Relaxed structures from a DFT study of La on Hf's site in a stack of monoclinic HfO2(010) between W(110) electrodes with 5.6 more O per nm²

They can include metastable forms and reference structures, such as a clean host or a free molecule. Learned potentials proposed many of the starting structures, and made any amorphous part.

A periodic cell (Hf55LaO124W75), relaxed in r2SCAN:
255
Lattice="10.59 0 0 -1.6816 10.0883 0 -0.566 0.2273 30.3975" pbc="T T T"
W 2.472 0.868 0.027
W 2.631 3.487 0.048
W 5.618 6.83 0.022
W 10.431 0.07 0.124
W 0.2 5.484 0.078
W 3.027 8.794 0.062
W 6.342 0.431 2.148
W 6.596 3.118 2.149
W 6.833 5.816 2.147
W 9.049 1.109 2.195
W 1.168 1.785 2.246
W 3.912 2.447 2.214
W 9.293 3.79 2.186
W 1.4 4.457 2.23
W 4.129 5.135 2.202
W -1.068 6.5 2.189
W 1.636 7.144 2.234
W 4.385 7.841 2.152
W 7.092 8.505 2.167
W -0.784 9.169 2.229
W 1.94 9.841 2.186
W 10.251 0.081 4.444
W 2.386 0.756 4.424
W 5.106 1.437 4.399
W 7.8 2.099 4.412
W -0.089 2.771 4.426
W 2.646 3.452 4.428
W 5.364 4.124 4.422
W 8.056 4.79 4.425
W 0.164 5.459 4.447
W 2.895 6.143 4.406
W 5.609 6.804 4.419
W 8.306 7.482 4.434
W 0.439 8.156 4.428
W 3.151 8.828 4.423
W 5.862 9.498 4.416
W 1.163 1.764 6.611
W 3.869 2.423 6.629
W 1.393 4.457 6.598
W 4.118 5.106 6.644
W 4.371 7.818 6.633
W 6.327 0.409 6.665
W 8.994 1.06 6.687
W 6.58 3.113 6.672
W 9.256 3.767 6.661
W 6.834 5.801 6.677
W -1.066 6.463 6.692
W 1.637 7.125 6.656
W 7.074 8.466 6.71
W -0.789 9.144 6.67
W 1.954 9.837 6.651
W -0.006 2.722 8.695
W 5.12 1.506 8.838
W 2.7 6.069 8.845
W 5.446 6.813 8.763
W 0.485 8.211 8.839
W 8.545 10.142 8.8
W 2.347 0.788 8.931
W 2.652 3.459 8.851
W 5.276 4.177 8.861
W 8.03 4.787 8.916
W 0.115 5.312 8.937
W 3.182 8.777 8.882
W 7.75 2.102 8.954
W 8.377 7.387 9.024
W 5.795 9.559 8.973
O 4.859 8.218 10.25
O 7.517 8.915 10.275
O 10.1 1.351 10.415
O -0.73 7.83 10.421
O 1.939 8.666 10.521
O 8.128 3.457 10.611
O 5.201 5.468 10.601
O 7.792 6.174 10.648
O 7.609 0.791 10.662
O 2.347 0.808 10.793
O 3.027 3.608 10.79
O 2.538 6.249 10.806
O 4.995 1.294 10.851
O -0.041 5.243 10.986
Hf 6.085 7.112 11.637
Hf 6.61 2.237 11.736
La 1.065 2.673 11.688
Hf 0.811 7.135 11.652
Hf 7.621 10.146 12.024
Hf 8.695 4.984 12.108
Hf 2.233 10.156 12.094
Hf 3.388 5.019 12.188
O 6.077 8.91 12.686
O 0.708 8.87 12.796
O 7.107 3.878 12.914
O 8.093 1.349 13.133
O 4.772 6.363 13.089
O 0.082 1.166 13.202
O 5.51 1.279 13.237
O -0.607 6.326 13.2
O 7.365 6.332 13.18
O 2.843 1.269 13.328
O -0.793 3.731 13.318
O 4.535 3.751 13.335
O 1.998 4.005 13.287
O 2.037 6.437 13.275
O 3.363 8.925 13.42
O 8.619 8.866 13.389
Hf 5.97 4.942 14.245
Hf -0.265 9.975 14.193
Hf 5.052 9.972 14.162
Hf 0.643 5.013 14.338
Hf 4.137 2.198 14.689
Hf 9.436 2.169 14.688
Hf 3.29 7.302 14.685
Hf 8.604 7.264 14.652
O 5.023 8.301 15.33
O 5.817 3.286 15.441
O -0.306 8.299 15.372
O 0.467 3.27 15.46
O 7.988 0.8 15.673
O 4.506 5.848 15.737
O 7.175 5.862 15.719
O 0.031 0.796 15.797
O 2.669 0.788 15.772
O 5.335 0.801 15.791
O -0.789 5.852 15.816
O 1.867 5.882 15.787
O 3.168 3.276 16.106
O 8.445 3.283 16.072
O 2.351 8.324 16.139
O 7.649 8.304 16.131
Hf 1.468 2.173 16.836
Hf 6.77 2.169 16.816
Hf 5.935 7.225 16.813
Hf 0.623 7.245 16.86
Hf 3.228 4.978 17.253
Hf 8.514 4.968 17.264
Hf 2.367 10.044 17.261
Hf 7.669 10.008 17.26
O 5.925 8.957 17.916
O 1.524 3.909 17.961
O 6.81 3.895 17.96
O 0.643 8.963 17.957
O 0.191 1.298 18.317
O 5.487 1.312 18.308
O -0.652 6.354 18.324
O 4.649 6.351 18.283
O 2.835 1.322 18.392
O 8.135 1.306 18.366
O 2 6.368 18.378
O 7.292 6.357 18.367
O 4.148 3.903 18.729
O 9.441 3.888 18.716
O 3.282 8.963 18.751
O 8.563 8.953 18.757
Hf 0.569 4.942 19.407
Hf 5.861 4.947 19.405
Hf -0.281 10.005 19.425
Hf 5.018 10.002 19.406
Hf 3.269 7.231 19.842
Hf 4.11 2.178 19.853
Hf 9.402 2.173 19.857
Hf 8.562 7.221 19.856
O 0.53 3.214 20.524
O 5.828 3.229 20.541
O -0.303 8.27 20.528
O 5.012 8.274 20.517
O 2.679 0.76 20.891
O 7.972 0.766 20.899
O 1.832 5.825 20.868
O 7.125 5.834 20.884
O 0.021 0.78 21.002
O 5.325 0.783 20.984
O -0.812 5.819 20.964
O 4.484 5.836 20.957
O 3.154 3.219 21.295
O 8.453 3.223 21.308
O 2.347 8.265 21.335
O 7.652 8.264 21.368
Hf 1.448 2.14 22.01
Hf 6.745 2.149 22.012
Hf 0.614 7.192 21.991
Hf 5.912 7.217 22.003
Hf 3.192 4.953 22.397
Hf 8.483 4.959 22.426
Hf 2.369 9.992 22.442
Hf 7.64 9.992 22.469
O 1.469 3.879 23.076
O 6.765 3.876 23.118
O 0.62 8.916 23.136
O 5.905 8.93 23.153
O 0.161 1.248 23.55
O 2.813 1.285 23.489
O 5.467 1.273 23.527
O 1.986 6.342 23.49
O -0.685 6.357 23.474
O 4.63 6.355 23.481
O 8.095 1.278 23.557
O 7.274 6.339 23.552
O 4.124 3.895 23.84
O 9.39 3.867 23.852
O 3.269 8.923 23.941
O 8.515 8.922 23.998
Hf 0.537 4.938 24.518
Hf 5.845 4.954 24.546
Hf -0.317 9.908 24.577
Hf 4.971 9.943 24.636
Hf 4.012 2.191 24.989
Hf 9.306 2.174 25.041
Hf 3.279 7.165 25.028
Hf 8.542 7.182 25.102
O 0.407 3.233 25.635
O 5.644 3.323 25.76
O -0.373 8.273 25.845
O 4.949 8.254 25.848
O 1.876 5.768 25.937
O 2.552 0.791 25.955
O 7.156 5.775 26.042
O 7.841 0.786 26.092
O -0.786 5.777 26.059
O 4.51 5.803 26.127
O 5.186 0.896 26.294
O 2.962 3.229 26.33
O 8.215 3.26 26.34
O 2.268 8.308 26.396
O -0.171 0.864 26.472
O 7.497 8.267 26.573
Hf 0.765 7.005 27.132
Hf 1.257 2.328 27.242
Hf 6.587 2.322 27.22
Hf 5.968 6.964 27.202
Hf 2.039 9.997 27.431
Hf 7.391 9.979 27.624
Hf 3.482 4.715 27.673
Hf 8.854 4.754 27.678
O -0.522 3.135 28.27
O 2.299 1.021 28.444
O 2.411 6.331 28.401
O 1.91 3.768 28.481
O -0.252 5.933 28.481
O 7.478 0.993 28.62
O 4.78 3.016 28.554
O 7.657 6.294 28.611
O 1.008 8.555 28.623
O 7.299 3.675 28.69
O 5.051 5.751 28.681
O 5.918 8.337 28.846
O -1.844 9.008 28.988
O 3.39 10.186 29.03
W -0.553 2.958 30.242
W 4.575 1.735 30.335
W 4.792 4.346 30.343
W 7.554 5.007 30.344
W 7.79 7.647 30.273
W -0.161 8.44 30.317
W 5.359 9.791 30.286
W 7.4 2.313 30.37
W 2.353 6.385 30.382

A periodic cell (Hf55LaO124W75), relaxed in r2SCAN:
255
Lattice="10.59 0 0 -1.6816 10.0883 0 -0.566 0.2273 30.3975" pbc="T T T"
W 2.354 0.848 0.018
W 2.503 3.469 0.043
W 2.808 6.144 -0.001
W 5.484 6.812 0.01
W 10.303 0.052 0.115
W 0.064 5.455 0.075
W 2.905 8.784 0.065
W 6.199 0.415 2.143
W 6.449 3.097 2.145
W 6.684 5.789 2.135
W 8.893 1.083 2.184
W 1.017 1.765 2.233
W 3.765 2.425 2.208
W 9.143 3.76 2.181
W 1.254 4.432 2.217
W 3.986 5.112 2.202
W 9.372 6.474 2.177
W 1.489 7.116 2.217
W 4.244 7.82 2.158
W 6.939 8.48 2.156
W -0.934 9.148 2.215
W 1.792 9.815 2.169
W 10.071 0.053 4.419
W 2.215 0.733 4.417
W 4.937 1.405 4.386
W 7.637 2.07 4.433
W -0.262 2.751 4.416
W 2.486 3.422 4.428
W 5.198 4.094 4.421
W 7.887 4.754 4.421
W -0.005 5.422 4.438
W 2.743 6.106 4.395
W 5.441 6.78 4.424
W 8.121 7.438 4.402
W 0.272 8.125 4.396
W 3.004 8.8 4.399
W 5.7 9.477 4.42
W 0.941 1.706 6.601
W 3.701 2.417 6.641
W 1.211 4.399 6.604
W 1.481 7.097 6.578
W 4.184 7.795 6.647
W -1.039 9.078 6.578
W 1.774 9.809 6.605
W 6.129 0.391 6.672
W 8.855 1.061 6.711
W 6.369 3.082 6.667
W 9.093 3.734 6.724
W 3.947 5.09 6.672
W 6.636 5.775 6.665
W 9.322 6.399 6.655
W 6.888 8.461 6.713
W 2.09 0.56 8.636
W 0.268 8.112 8.632
W 2.447 3.3 8.782
W 0.012 5.363 8.844
W 2.55 6.083 8.765
W 5.354 6.802 8.828
W 5.604 9.555 8.836
W 4.921 1.417 8.919
W 7.569 2.076 8.859
W -0.158 2.722 8.921
W 7.69 4.75 8.877
W 8.479 10.059 8.94
W 5.049 4.205 9.036
W 8.181 7.361 9.01
W 2.845 8.761 8.96
O 3.001 1.617 9.999
O -0.471 6.989 10.196
O 5.113 8.215 10.28
O 7.975 3.39 10.49
O 3.579 3.897 10.499
O 7.773 0.73 10.569
O -0.317 1.302 10.565
O -0.231 4.236 10.59
O 7.797 6.044 10.61
O 7.904 8.676 10.642
O 5.239 5.696 10.715
O 2.289 6.082 10.78
O 2.609 8.683 10.936
O 5.209 1.308 10.961
Hf 1.002 7.397 11.622
La 1.451 2.553 11.67
Hf 6.324 7.237 11.657
Hf 6.846 2.158 11.768
Hf 8.844 4.871 11.975
Hf 3.602 5.235 12.09
Hf 7.79 10.145 12.083
Hf 2.585 10.178 12.273
O 0.758 9.157 12.615
O 7.199 3.915 12.835
O 6.191 8.985 12.793
O -0.373 6.291 12.907
O 2.059 4.194 13.018
O 0.266 1.237 13.219
O 8.267 1.398 13.169
O 7.577 6.35 13.188
O 4.938 6.483 13.156
O 3.021 1.397 13.292
O 5.709 1.354 13.343
O 2.21 6.646 13.253
O -0.721 3.796 13.376
O 4.553 3.905 13.415
O 8.778 8.932 13.469
O 3.483 9.041 13.649
Hf 6.127 4.997 14.218
Hf 0.79 5.082 14.232
Hf -0.118 10.065 14.236
Hf 5.238 10.022 14.291
Hf 9.607 2.236 14.703
Hf 4.304 2.292 14.719
Hf 3.462 7.3 14.749
Hf 8.741 7.295 14.654
O -0.075 8.29 15.26
O 0.696 3.3 15.373
O 6.011 3.326 15.411
O 5.188 8.33 15.405
O 8.154 0.846 15.724
O -0.649 5.884 15.742
O 2.017 5.898 15.74
O 7.31 5.896 15.729
O 0.193 0.829 15.811
O 2.83 0.838 15.751
O 4.666 5.867 15.794
O 5.489 0.862 15.86
O 8.625 3.307 16.121
O 3.326 3.309 16.154
O 2.516 8.329 16.209
O 7.832 8.321 16.151
Hf 1.602 2.217 16.844
Hf 0.763 7.269 16.84
Hf 6.902 2.218 16.861
Hf 6.077 7.234 16.862
Hf 3.345 5.02 17.274
Hf 8.64 5.016 17.253
Hf 7.796 10.046 17.279
Hf 2.491 10.078 17.276
O 1.608 3.95 17.944
O 0.716 9.004 17.913
O 6.055 8.986 17.941
O 6.91 3.95 17.956
O 0.294 1.333 18.313
O 5.598 1.351 18.344
O -0.547 6.379 18.282
O 4.755 6.386 18.315
O 2.938 1.349 18.389
O 8.239 1.336 18.383
O 2.098 6.399 18.372
O 7.405 6.383 18.387
O 9.519 3.927 18.732
O 4.23 3.934 18.751
O 3.365 9 18.779
O 8.656 8.984 18.779
Hf 0.647 4.967 19.405
Hf 5.948 4.966 19.428
Hf -0.191 10.023 19.419
Hf 5.111 10.019 19.422
Hf 4.19 2.201 19.872
Hf 9.48 2.209 19.875
Hf 3.346 7.258 19.864
Hf 8.641 7.252 19.877
O 0.61 3.237 20.517
O 5.902 3.248 20.549
O -0.212 8.282 20.512
O 5.084 8.29 20.529
O 2.747 0.777 20.888
O 8.038 0.786 20.91
O 1.897 5.845 20.865
O 7.188 5.855 20.898
O 0.087 0.798 21
O 5.391 0.8 21.001
O -0.751 5.836 20.956
O 4.547 5.85 20.972
O 3.214 3.232 21.306
O 8.512 3.239 21.317
O 2.41 8.276 21.35
O 7.715 8.276 21.376
Hf 1.499 2.149 22.019
Hf 6.795 2.157 22.037
Hf 0.666 7.195 22.003
Hf 5.961 7.222 22.027
Hf 3.232 4.967 22.405
Hf 8.524 4.978 22.435
Hf 2.411 10.009 22.448
Hf 7.682 10.012 22.47
O 1.497 3.889 23.075
O 6.796 3.889 23.125
O 0.647 8.924 23.127
O 5.935 8.942 23.153
O 0.187 1.25 23.545
O 2.839 1.288 23.486
O 5.493 1.279 23.537
O 2.009 6.345 23.496
O -0.657 6.36 23.466
O 4.655 6.362 23.49
O 8.122 1.282 23.556
O 7.298 6.346 23.564
O 4.137 3.898 23.846
O 9.407 3.868 23.851
O 3.277 8.925 23.947
O 8.523 8.925 24.001
Hf 0.545 4.929 24.524
Hf 5.852 4.95 24.556
Hf -0.308 9.897 24.567
Hf 4.976 9.932 24.634
Hf 3.994 2.196 25.012
Hf 3.275 7.167 25.045
Hf 9.296 2.18 25.056
Hf 8.531 7.194 25.125
O 0.398 3.225 25.636
O 5.615 3.327 25.766
O -0.386 8.273 25.846
O 4.933 8.254 25.85
O 1.869 5.754 25.947
O 2.518 0.788 25.953
O 7.803 0.794 26.09
O -0.8 5.768 26.051
O 4.493 5.796 26.129
O 7.148 5.766 26.057
O 5.143 0.895 26.306
O 2.925 3.218 26.335
O 8.177 3.262 26.317
O 2.241 8.295 26.398
O -0.224 0.866 26.489
O 7.464 8.262 26.576
Hf 0.729 6.987 27.142
Hf 6.55 2.313 27.214
Hf 5.931 6.949 27.219
Hf 1.198 2.318 27.267
Hf 1.988 9.983 27.429
Hf 7.328 9.979 27.631
Hf 3.409 4.718 27.669
Hf 8.78 4.762 27.669
O -0.605 3.135 28.257
O 2.259 1.017 28.444
O 2.334 6.33 28.406
O 1.825 3.786 28.468
O -0.345 5.955 28.482
O 7.384 0.972 28.614
O 4.693 3.006 28.568
O 7.561 6.288 28.611
O 0.917 8.55 28.61
O 7.218 3.673 28.665
O 4.972 5.738 28.684
O 5.799 8.321 28.835
O -1.946 8.983 28.993
O 3.308 10.158 29.039
W -0.672 2.944 30.23
W 4.444 1.72 30.328
W 4.67 4.327 30.348
W 7.441 4.987 30.332
W 7.671 7.634 30.282
W -0.281 8.416 30.297
W 5.222 9.775 30.271
W 7.273 2.296 30.361

A periodic cell (Hf56O124W75), relaxed in r2SCAN:
255
Lattice="10.59 0 0 -1.6816 10.0883 0 -0.566 0.2273 30.3975" pbc="T T T"
W 2.474 0.86 0.034
W 5.635 6.832 -0.001
W 10.418 0.044 0.127
W 2.625 3.472 0.056
W 0.214 5.462 0.088
W 3.018 8.788 0.064
W 6.353 0.42 2.141
W 4.397 7.825 2.149
W 9.053 1.092 2.209
W 3.912 2.43 2.225
W 6.611 3.104 2.161
W 9.304 3.766 2.205
W 1.406 4.445 2.241
W 4.14 5.12 2.194
W 6.841 5.799 2.157
W -1.058 6.477 2.2
W 1.645 7.125 2.239
W 7.102 8.487 2.174
W -0.776 9.158 2.241
W 1.943 9.825 2.192
W 1.167 1.77 2.253
W 2.371 0.732 4.445
W 5.114 1.411 4.396
W 7.812 2.081 4.44
W -0.083 2.762 4.446
W 2.644 3.424 4.439
W 5.372 4.102 4.404
W 8.072 4.773 4.448
W 2.899 6.119 4.408
W 5.611 6.787 4.414
W 8.314 7.459 4.442
W 0.436 8.135 4.432
W 3.168 8.815 4.408
W 5.871 9.481 4.421
W 10.255 0.065 4.456
W 0.172 5.433 4.482
W 3.872 2.41 6.588
W 4.124 5.075 6.63
W 6.825 5.77 6.642
W 1.663 7.093 6.634
W 4.382 7.791 6.641
W 1.968 9.79 6.629
W 6.33 0.378 6.691
W 9.046 1.066 6.694
W 1.147 1.715 6.677
W 6.574 3.08 6.665
W 9.294 3.75 6.748
W 1.382 4.4 6.662
W 7.079 8.459 6.695
W -0.825 9.088 6.707
W -1.068 6.413 6.752
W 2.438 0.727 8.72
W 2.758 6.045 8.736
W 0.443 8.123 8.749
W 5.228 4.121 8.803
W 5.48 6.807 8.799
W 5.044 1.452 8.862
W 7.77 2.054 8.883
W 2.625 3.292 8.903
W 7.903 4.765 8.866
W 5.837 9.543 8.873
W -0.021 2.707 8.977
W 8.145 7.361 9.024
W 3.09 8.737 8.964
W 8.569 10.083 8.951
W 0.291 5.33 9.073
O -0.177 9.619 10.027
O -0.515 6.986 10.205
O 4.9 8.26 10.189
O 7.746 0.74 10.644
O -0.233 1.344 10.63
O 8.016 3.385 10.552
O 4.925 5.619 10.611
O 7.732 6.059 10.641
O 7.845 8.721 10.625
O 1.923 5.94 10.678
O -0.131 4.049 10.821
O 5.024 1.166 10.863
O 2.982 3.448 10.92
O 2.307 8.6 10.883
Hf 6.623 2.177 11.616
Hf 1.27 2.571 11.623
Hf 6.135 7.193 11.638
Hf 0.818 7.336 11.76
Hf 9.353 0.115 12.049
Hf 8.652 4.802 12
Hf 3.326 5.105 12.049
Hf 2.404 10.121 12.235
O 6.884 3.932 12.719
O 6.061 8.962 12.722
O 0.704 9.033 12.817
O 1.645 4.037 12.943
O -0.561 6.301 12.973
O 0.178 1.404 13.141
O 2.797 1.436 13.091
O 4.754 6.437 13.072
O 8.11 1.405 13.172
O 7.387 6.355 13.173
O 2.09 6.487 13.219
O 5.518 1.342 13.256
O 4.25 3.953 13.481
O 8.623 9.018 13.483
O 9.488 3.906 13.592
O 3.377 8.991 13.569
Hf 5.942 5.002 14.199
Hf 5.099 10.026 14.221
Hf -0.289 10.116 14.211
Hf 0.589 5.025 14.289
Hf 8.599 7.303 14.628
Hf 9.423 2.212 14.71
Hf 4.136 2.268 14.657
Hf 3.339 7.278 14.709
O 5.868 3.29 15.339
O -0.256 8.325 15.284
O 5.064 8.316 15.347
O 0.539 3.284 15.4
O 8.009 0.823 15.706
O 2.712 0.857 15.661
O 1.872 5.89 15.722
O 7.17 5.88 15.698
O 0.06 0.819 15.791
O 5.355 0.843 15.806
O -0.8 5.906 15.758
O 4.528 5.867 15.764
O 3.21 3.295 16.14
O 7.691 8.314 16.133
O 8.492 3.273 16.162
O 2.389 8.325 16.155
Hf 1.488 2.213 16.837
Hf 6.763 2.212 16.829
Hf 5.955 7.238 16.83
Hf 0.63 7.282 16.815
Hf 2.393 10.063 17.249
Hf 3.226 5.011 17.263
Hf 8.512 5.009 17.253
Hf 7.678 10.036 17.27
O 1.497 3.947 17.929
O 6.769 3.953 17.919
O 0.622 9.014 17.891
O 5.942 8.982 17.919
O 0.193 1.33 18.3
O 5.493 1.342 18.313
O -0.651 6.383 18.281
O 4.648 6.381 18.288
O 2.845 1.346 18.354
O 8.132 1.334 18.372
O 1.994 6.401 18.355
O 7.296 6.386 18.37
O 4.122 3.939 18.745
O 9.409 3.938 18.738
O 3.276 8.996 18.746
O 8.563 8.982 18.762
Hf 0.556 4.977 19.401
Hf 5.853 4.975 19.419
Hf -0.279 10.026 19.412
Hf 5.024 10.027 19.414
Hf 3.264 7.255 19.842
Hf 4.109 2.198 19.851
Hf 9.4 2.205 19.861
Hf 8.563 7.246 19.86
O 0.539 3.236 20.5
O 5.833 3.244 20.525
O -0.284 8.284 20.496
O 5.011 8.291 20.508
O 2.68 0.784 20.865
O 7.973 0.788 20.899
O 1.831 5.848 20.85
O 7.123 5.855 20.882
O 0.022 0.801 20.991
O 5.325 0.803 20.981
O -0.815 5.844 20.954
O 4.479 5.857 20.954
O 3.159 3.233 21.299
O 8.457 3.239 21.318
O 2.347 8.286 21.332
O 7.659 8.282 21.367
Hf 1.445 2.157 22.008
Hf 6.742 2.166 22.022
Hf 0.613 7.208 21.993
Hf 5.909 7.236 22.011
Hf 3.187 4.969 22.4
Hf 8.479 4.977 22.436
Hf 2.365 10.012 22.444
Hf 7.638 10.013 22.474
O 1.452 3.9 23.061
O 6.751 3.899 23.11
O 0.604 8.938 23.12
O 5.894 8.956 23.136
O 0.153 1.26 23.542
O 2.804 1.304 23.477
O 5.458 1.29 23.521
O -0.69 6.367 23.467
O 1.977 6.359 23.477
O 4.623 6.366 23.475
O 8.087 1.296 23.56
O 7.266 6.359 23.551
O 4.106 3.912 23.846
O 9.371 3.88 23.862
O 3.251 8.941 23.938
O 8.499 8.936 24.003
Hf 0.523 4.944 24.524
Hf 5.835 4.97 24.556
Hf -0.329 9.917 24.58
Hf 4.961 9.954 24.641
Hf 3.998 2.201 24.996
Hf 3.27 7.177 25.028
Hf 9.292 2.179 25.06
Hf 8.531 7.194 25.116
O 0.401 3.233 25.634
O 5.633 3.331 25.757
O 4.953 8.249 25.802
O -0.373 8.277 25.838
O 2.547 0.793 25.946
O 1.864 5.778 25.924
O 7.151 5.779 26.04
O 7.828 0.787 26.097
O -0.794 5.785 26.064
O 4.496 5.81 26.13
O 5.176 0.901 26.289
O 2.948 3.23 26.336
O 8.204 3.267 26.349
O 2.269 8.311 26.401
O -0.192 0.866 26.483
O 7.495 8.267 26.583
Hf 0.764 7.003 27.139
Hf 6.572 2.331 27.229
Hf 5.952 6.976 27.211
Hf 1.232 2.331 27.261
Hf 2.028 10.003 27.435
Hf 3.484 4.705 27.684
Hf 8.84 4.765 27.693
Hf 7.367 9.971 27.651
O -0.534 3.141 28.278
O 2.276 1.013 28.439
O 2.414 6.326 28.398
O 1.906 3.768 28.49
O -0.25 5.925 28.487
O 7.459 1.012 28.625
O 4.778 3.007 28.556
O 7.636 6.309 28.633
O 1.003 8.55 28.62
O 7.29 3.68 28.697
O 5.055 5.737 28.684
O 5.743 8.389 28.736
O -1.85 8.986 29.012
O 3.367 10.191 29.036
W -0.565 2.946 30.261
W 7.826 7.628 30.344
W -0.148 8.43 30.327
W 5.378 9.775 30.272
W 4.575 1.723 30.353
W 7.404 2.31 30.368
W 4.796 4.34 30.354
W 7.556 4.999 30.359
W 2.362 6.373 30.387
